Relaxed structures: Fd-3m CoAl2O4(100) on I4/mmm Sr3Ti2O7(001)

1 cell of CoAl2O4(100) on 2 of Sr3Ti2O7(001), with [01-1] along [1-10]; the film is strained by −3.4% and −3.4% in the plane and +3.6% along its normal. The learned potential PET-MAD placed the film on the substrate, for up to three pairs of terminations. DFT then relaxed up to 6 Å on each side of the interface, with the rest of the substrate held and the rest of the film rigid, and the same atoms of each slab alone.

The interface (18 Al, 9 Co, 64 O, 12 Sr and 8 Ti atoms), relaxed in r2SCAN+rVV10:
111
Lattice="3.896 3.896 0 -3.896 3.896 0 0 0 53.76" pbc="T T F"
O -0.004 3.893 7.294
O 3.892 3.893 7.294
Sr -1.94 1.951 7.495
Sr -1.94 5.848 7.495
O -0.001 1.946 9.243
Ti -3.891 3.898 9.203
O -1.949 3.894 9.243
Ti 0.005 3.898 9.203
O 1.947 3.894 9.243
O -0.001 5.842 9.243
Sr -1.943 1.949 11.225
O -0.002 3.894 11.211
O 3.894 3.894 11.211
Sr -1.943 5.845 11.225
Ti 0 0 13.18
O 0 1.948 13.151
O -1.948 3.896 13.151
Ti 0 3.896 13.18
O 1.948 3.896 13.151
O 0 5.844 13.151
Sr -1.948 1.948 14.948
Sr 1.948 1.948 14.948
O 0 0 15.137
O 0 3.896 15.137
O -1.948 1.948 17.423
O 1.948 1.948 17.423
Sr 0 0 17.612
Sr 0 3.896 17.612
Ti -1.948 1.948 19.38
O 0 1.948 19.409
Ti 1.948 1.948 19.38
O -1.948 3.896 19.409
O 1.948 3.896 19.409
O 0 5.844 19.409
O 1.957 5.804 21.341
O 1.94 2.009 21.378
Sr 0.001 3.9 21.362
Sr 3.879 3.894 21.375
O -1.914 3.921 23.198
O 0.02 1.893 23.349
Ti 1.91 1.929 23.261
O -0.028 5.886 23.333
O 1.885 3.877 23.414
Ti 1.923 5.861 23.406
Sr -0.073 3.962 25.118
O -1.911 2.137 25.207
Sr 3.787 3.841 25.197
O -1.868 5.639 25.497
O 1.446 3.803 26.997
Al 1.448 2.079 27.159
O 0.526 0.6 27.463
Co 2.456 4.832 28.191
O 1.649 2.071 29.06
O -0.697 4.166 29.135
Al -2.544 4.057 29.199
O 1.331 6.064 29.348
O 3.42 3.917 29.628
Al -0.5 5.908 29.565
Co 0.478 3.145 30.258
O -2.51 3.965 31.233
Al 1.52 6.024 31.433
O -0.35 6.062 31.368
Al 3.428 4.069 31.461
O -0.524 2.056 31.576
O 1.556 4.149 31.595
Co -1.486 4.99 32.496
O 3.35 4.159 33.372
O 1.588 5.952 33.372
Al -0.454 2.134 33.533
Al 1.494 4.081 33.533
O 1.403 2.211 33.695
O -0.361 4.005 33.694
Co 0.52 7.003 34.578
O -0.376 2.226 35.462
O 1.417 3.988 35.462
Al 1.495 2.133 35.623
Al -0.454 4.08 35.623
O -2.325 4.174 35.784
O -0.531 5.936 35.785
Co 2.467 5.055 36.668
O 1.588 2.056 37.552
O -0.546 4.159 37.552
Al -2.402 4.081 37.713
Al -0.453 6.029 37.713
O 3.536 4.005 37.874
O 1.403 6.107 37.874
Co 0.52 3.107 38.758
O -2.479 3.988 39.642
O -0.376 6.122 39.642
Al 3.442 4.08 39.803
Al 1.495 6.029 39.803
O -0.531 2.04 39.964
O 1.571 4.174 39.964
Co -1.475 5.104 40.834
O 3.359 4.16 41.743
O 1.58 5.955 41.734
Al -0.446 2.108 41.886
Al 1.482 4.08 41.887
O -0.426 3.964 41.981
O 1.381 2.226 42.075
Co 0.649 7.137 42.941
O 1.344 4.09 43.734
Al -0.538 4.116 43.797
O -0.385 2.28 44.039
O -0.439 5.934 44.067
Al 1.512 2.281 44.191
O -2.288 4.32 44.235
Co 2.247 5.068 45.219
Al -0.139 6.487 45.756
O 2.134 3.081 45.884
O 1.269 6.022 46.477

The strained slab of Fd-3m CoAl2O4(100) alone (18 Al, 9 Co and 36 O atoms), relaxed in r2SCAN+rVV10:
63
Lattice="3.896 3.896 0 -3.896 3.896 0 0 0 33.6" pbc="T T F"
O 1.435 3.927 7.04
O 0.517 0.846 7.58
Al 0.904 2.511 7.739
Co 2.484 4.87 8.205
O -0.726 4.215 9.194
Al -2.574 4.109 9.26
O 1.557 2.162 9.389
O 1.321 6.105 9.432
Al -0.517 5.966 9.645
O 3.407 3.954 9.716
Co 0.366 3.266 10.51
O -2.522 3.987 11.36
O -0.363 6.083 11.466
Al 3.419 4.093 11.57
Al 1.496 6.058 11.558
O -0.555 2.075 11.721
O 1.549 4.189 11.736
Co -1.502 5.027 12.617
O 3.327 4.186 13.503
O 1.565 5.979 13.503
Al -0.476 2.16 13.665
Al 1.472 4.108 13.664
O 1.38 2.237 13.826
O -0.383 4.032 13.826
Co 0.497 7.03 14.709
O -0.399 2.252 15.593
O 1.394 4.015 15.593
Al 1.472 2.159 15.755
Al -0.477 4.107 15.754
O -2.348 4.2 15.916
O -0.554 5.962 15.916
Co 2.444 5.082 16.799
O 1.565 2.083 17.683
O -0.569 4.186 17.683
Al -2.424 4.108 17.844
Al -0.476 6.056 17.844
O 3.513 4.032 18.005
O 1.38 6.133 18.006
Co 0.497 3.134 18.889
O -2.502 4.015 19.773
O -0.399 6.149 19.773
Al 3.419 4.107 19.934
Al 1.472 6.055 19.934
O -0.554 2.067 20.095
O 1.548 4.2 20.095
Co -1.498 5.131 20.965
O 3.336 4.187 21.874
O 1.558 5.981 21.865
Al -0.468 2.135 22.017
Al 1.459 4.107 22.018
O -0.449 3.991 22.112
O 1.358 2.252 22.206
Co 0.627 7.164 23.072
Al -0.561 4.143 23.929
O 1.321 4.117 23.865
O -0.408 2.307 24.17
O -0.461 5.961 24.198
Al 1.489 2.308 24.322
O -2.311 4.347 24.366
Co 2.224 5.095 25.35
Al -0.162 6.514 25.887
O 2.111 3.108 26.015
O 1.246 6.049 26.608

The interface (18 Al, 9 Co, 64 O, 12 Sr and 8 Ti atoms), relaxed in r2SCAN+rVV10:
111
Lattice="3.896 3.896 0 -3.896 3.896 0 0 0 53.76" pbc="T T F"
O -0.004 3.893 7.323
O 3.892 3.893 7.323
Sr -1.94 1.951 7.524
Sr -1.94 5.848 7.524
Ti -3.891 3.898 9.232
Ti 0.005 3.898 9.232
O -0.001 1.946 9.272
O -1.949 3.894 9.272
O 1.947 3.894 9.272
O -0.001 5.842 9.272
O -0.002 3.894 11.24
O 3.894 3.894 11.24
Sr -1.943 1.949 11.255
Sr -1.943 5.845 11.255
Ti 0 0 13.209
O 0 1.948 13.18
O -1.948 3.896 13.18
Ti 0 3.896 13.209
O 1.948 3.896 13.18
O 0 5.844 13.18
Sr -1.948 1.948 14.977
Sr 1.948 1.948 14.977
O 0 0 15.166
O 0 3.896 15.166
O -1.948 1.948 17.452
O 1.948 1.948 17.452
Sr 0 0 17.641
Sr 0 3.896 17.641
Ti -1.948 1.948 19.409
O 0 1.948 19.439
Ti 1.948 1.948 19.409
O -1.948 3.896 19.439
O 1.948 3.896 19.439
O 0 5.844 19.439
O -1.956 2.008 21.402
Sr -3.892 3.897 21.389
Sr -0.015 3.893 21.398
O -1.933 5.803 21.365
O 1.967 3.918 23.218
O -0.022 1.971 23.345
Ti 1.919 5.82 23.288
Ti 1.932 1.959 23.427
O -1.992 3.876 23.434
O 0.024 5.806 23.374
Sr 3.838 3.953 25.14
O 1.982 2.136 25.227
Sr -0.089 3.832 25.197
O 2.047 5.633 25.496
O -2.42 3.781 27.008
Al 1.48 5.952 27.164
O 0.572 4.46 27.453
Co -1.365 4.779 28.186
O 1.724 5.903 29.046
O 3.266 4.091 29.114
Al 1.424 3.989 29.183
O 1.406 2.098 29.327
Al -0.422 1.937 29.542
O -0.399 3.839 29.61
Co 0.545 6.968 30.243
O 1.464 3.883 31.215
O -0.27 2.082 31.345
Al 1.599 2.044 31.413
Al -0.389 3.984 31.442
O -2.262 4.065 31.573
O -0.446 5.868 31.554
Co 2.491 4.906 32.477
O 1.667 1.97 33.352
O -0.467 4.074 33.352
Al -2.323 3.995 33.513
Al -0.374 5.944 33.513
O 3.615 3.919 33.674
O 1.482 6.021 33.674
Co 0.599 3.022 34.557
O -2.4 3.902 35.442
O -0.297 6.036 35.441
Al 3.521 3.995 35.603
Al 1.574 5.943 35.603
O -0.452 1.954 35.764
O 1.65 4.088 35.764
Co -1.35 4.97 36.647
O 3.429 4.073 37.531
O 1.667 5.866 37.531
Al -0.375 2.048 37.692
Al 1.573 3.995 37.692
O 1.482 2.125 37.854
O -0.281 3.919 37.853
Co 0.599 6.918 38.737
O -0.297 2.14 39.621
O 1.496 3.902 39.621
Al 1.574 2.047 39.782
Al -0.375 3.995 39.782
O -2.246 4.088 39.943
O -0.452 5.85 39.944
Co 2.597 4.923 40.815
O 1.656 1.967 41.722
O -0.451 4.079 41.713
Al -2.325 3.986 41.868
Al -0.398 5.95 41.866
O 1.457 5.971 41.962
O 3.615 3.882 42.056
Co 0.734 3.15 42.92
O -2.312 3.845 43.714
Al 1.61 5.859 43.778
O -0.469 2.063 44.049
O -0.225 6.012 44.019
Al 3.672 4.014 44.171
O 1.815 4.107 44.214
Co -1.336 4.751 45.202
Al 0.087 2.364 45.737
O 0.581 0.741 45.864
O -0.379 3.774 46.458

The strained slab of Fd-3m CoAl2O4(100) alone (18 Al, 9 Co and 36 O atoms), relaxed in r2SCAN+rVV10:
63
Lattice="3.896 3.896 0 -3.896 3.896 0 0 0 33.6" pbc="T T F"
O -2.363 3.815 7.035
O 0.611 4.63 7.58
Al 1.009 6.292 7.734
Co -1.319 4.759 8.204
O 3.263 4.107 9.195
Al 1.415 4 9.262
O 1.415 2.101 9.432
O 1.652 5.949 9.388
Al -0.423 1.961 9.647
O -0.396 3.845 9.717
Co 0.46 7.053 10.508
O 1.468 3.878 11.361
O -0.269 2.079 11.466
Al 1.59 2.052 11.558
Al -0.383 3.984 11.57
O -2.254 4.08 11.734
O -0.461 5.862 11.72
Co 2.488 4.918 12.616
O 1.658 1.973 13.502
O -0.475 4.077 13.502
Al -2.331 3.999 13.663
Al -0.383 5.947 13.663
O 3.606 3.922 13.824
O 1.473 6.024 13.825
Co 0.59 3.025 14.708
O -2.409 3.906 15.592
O -0.306 6.039 15.592
Al 3.512 3.998 15.753
Al 1.565 5.946 15.753
O -0.46 1.957 15.915
O 1.642 4.091 15.914
Co -1.359 4.973 16.798
O 3.421 4.077 17.682
O 1.658 5.869 17.682
Al -0.383 2.051 17.843
Al 1.565 3.999 17.843
O 1.473 2.128 18.004
O -0.29 3.922 18.004
Co 0.59 6.921 18.887
O -0.306 2.143 19.771
O 1.487 3.906 19.772
Al 1.565 2.05 19.933
Al -0.384 3.998 19.933
O -2.254 4.091 20.094
O -0.46 5.853 20.094
Co 2.589 4.926 20.966
O 1.647 1.97 21.872
O -0.46 4.082 21.864
Al -2.334 3.989 22.018
Al -0.407 5.954 22.016
O 1.449 5.974 22.112
O 3.607 3.885 22.206
Co 0.726 3.154 23.07
O -2.321 3.848 23.865
Al 1.602 5.862 23.928
O -0.477 2.066 24.199
O -0.233 6.015 24.169
Al 3.663 4.017 24.321
O 1.807 4.11 24.365
Co -1.344 4.754 25.352
Al 0.078 2.367 25.888
O 0.573 0.745 26.014
O -0.387 3.777 26.608
